Relaxed point defects in Sm4HgS2 (Cmcm)

Each is one defect in a periodic cell, named by the atoms that it adds and removes. Nearby atoms may have rearranged, and its site needn't be the most stable one. Unless it was free, the lattice is the bulk crystal's, which may come from another functional.

One S vacancy (Hg10S19Sm40, net moment 7.2 μB), relaxed in r2SCAN+rVV10:
69
Lattice="-10.0615 -6.5594 0 0 -13.1189 0 -20.1229 -13.1189 13.8476" pbc="T T T"
Sm -8.068 -13.151 0.015
Sm -4.026 -13.13 0.003
Sm 0 -13.1 -0.001
Sm -6.035 -6.571 0.003
Sm -1.993 -6.591 0.015
S -6.038 -14.891 0.847
S -8.059 -8.329 0.838
S -4.023 -8.332 0.847
S -2.002 -1.77 0.838
Sm -12.026 -16.632 1.609
Sm -8.097 -16.632 1.609
Sm -10.061 -10.117 1.608
Sm -6.039 -10.095 1.613
Sm -4.022 -3.536 1.613
Hg -14.072 -18.196 3.425
Sm -10.061 -13.951 3.421
Hg -6.051 -5.077 3.425
Sm -12.065 -20.513 3.457
Hg -10.061 -18.196 3.454
Sm -14.084 -13.946 3.459
Sm -6.039 -13.946 3.459
Hg -12.066 -11.641 3.477
Hg -8.057 -11.641 3.477
Sm -8.058 -7.395 3.457
Sm -16.094 -16.655 5.305
Sm -12.076 -16.652 5.303
Sm -8.047 -16.652 5.303
Sm -14.09 -10.095 5.305
Sm -10.061 -10.085 5.313
S -16.098 -21.443 6.084
S -18.108 -14.879 6.084
S -14.087 -14.884 6.084
S -10.061 -14.887 6.069
S -12.077 -8.319 6.084
Sm -20.123 -26.234 6.929
Sm -18.115 -19.677 6.91
Sm -14.087 -19.676 6.925
Sm -16.097 -13.117 6.925
Sm -12.069 -13.118 6.91
S -18.111 -24.466 7.763
S -20.123 -17.918 7.764
S -16.103 -17.916 7.764
S -12.074 -17.906 7.763
S -14.082 -11.357 7.764
Sm -20.123 -22.695 8.546
Sm -16.09 -22.704 8.54
Sm -22.134 -16.145 8.538
Sm -18.112 -16.145 8.538
Sm -14.094 -16.144 8.54
Hg -24.139 -27.711 10.392
Sm -22.13 -25.391 10.393
Hg -22.137 -21.18 10.398
Hg -18.108 -21.18 10.398
Sm -24.137 -18.857 10.385
Sm -20.123 -18.863 10.386
Sm -16.109 -18.857 10.385
Hg -20.123 -14.585 10.386
Hg -16.106 -14.592 10.392
Sm -18.116 -12.272 10.393
Sm -26.147 -29.278 12.248
Sm -24.16 -22.719 12.248
Sm -22.125 -16.158 12.235
Sm -18.121 -16.158 12.235
Sm -20.123 -22.675 12.29
S -28.16 -31.039 13.012
S -26.182 -24.502 13.018
S -22.147 -24.48 13.012
S -24.125 -17.943 13.018
S -20.123 -17.947 13.009
